Relaxed point defects in Ba2TiHfO6 (Fm-3m)

Each is one defect in a periodic cell, named by the atoms that it adds and removes. Nearby atoms may have rearranged, and its site needn't be the most stable one. Unless it was free, the lattice is the bulk crystal's, which may come from another functional.

One O vacancy (Ba12Hf6O35Ti6, net moment 1 μB), relaxed in r2SCAN:
59
Lattice="8.1643 -4.0821 4.0821 -4.0821 4.0821 8.1643 -16.3285 4.0821 20.4107" pbc="T T T"
O 0.059 -0.001 1.96
O 4.085 -1.997 4.08
Hf 0.009 -0.003 4.078
Ba -2.03 2.019 6.1
O 0.007 0.001 6.166
O 4.084 -2.087 8.167
O -1.987 -0.008 8.165
Ti -0.005 -0.002 8.169
O 1.996 0.019 8.184
O -4.023 2.122 8.165
Ba 2.027 -2.061 10.185
O 0.003 0.002 10.161
Ba -6.125 2.038 10.208
Ba -2.032 2.033 10.214
Ti -4.038 0.002 12.244
O -2.091 0.001 12.246
Hf -0.033 0 12.247
O 2.078 0 12.246
Ti 3.943 -0.001 12.247
O -4.078 1.99 12.241
O -8.212 2.065 12.245
O -6.167 4.066 12.226
O -4.08 -0.003 14.235
O -8.159 4.086 14.24
O 0.002 0 14.33
Ba -6.11 2.059 14.303
Ba -2.04 2.056 14.301
Hf -4.077 -0.007 16.32
O -1.991 0.01 16.327
Ti -0.007 0.007 16.326
O -8.158 1.999 16.328
O -4.079 2.085 16.328
O -10.249 4.102 16.344
Hf -8.155 4.086 16.331
O -12.294 4.083 18.346
O -4.08 -0.002 18.416
Ba -10.192 2.025 18.351
Ba -6.122 2.028 18.355
O -8.16 4.087 18.421
O -6.073 0.002 20.401
Ti -4.089 0.002 20.404
O -4.08 1.998 20.411
O -8.162 2.093 20.414
Hf -12.125 4.083 20.409
O -10.157 4.083 20.41
Ba -10.208 2.045 22.448
Ba -6.113 2.051 22.442
O -12.293 4.081 22.475
Ba -14.277 6.147 22.474
O -8.107 1.963 24.491
O -14.233 4.081 24.501
Ti -12.251 4.078 24.495
O -10.25 4.062 24.474
O -16.323 6.171 24.489
O -12.243 4.083 26.49
Ba -10.219 2.061 26.554
Hf -12.242 4.09 28.582
O -16.375 6.1 28.576
O -12.189 4.084 30.694
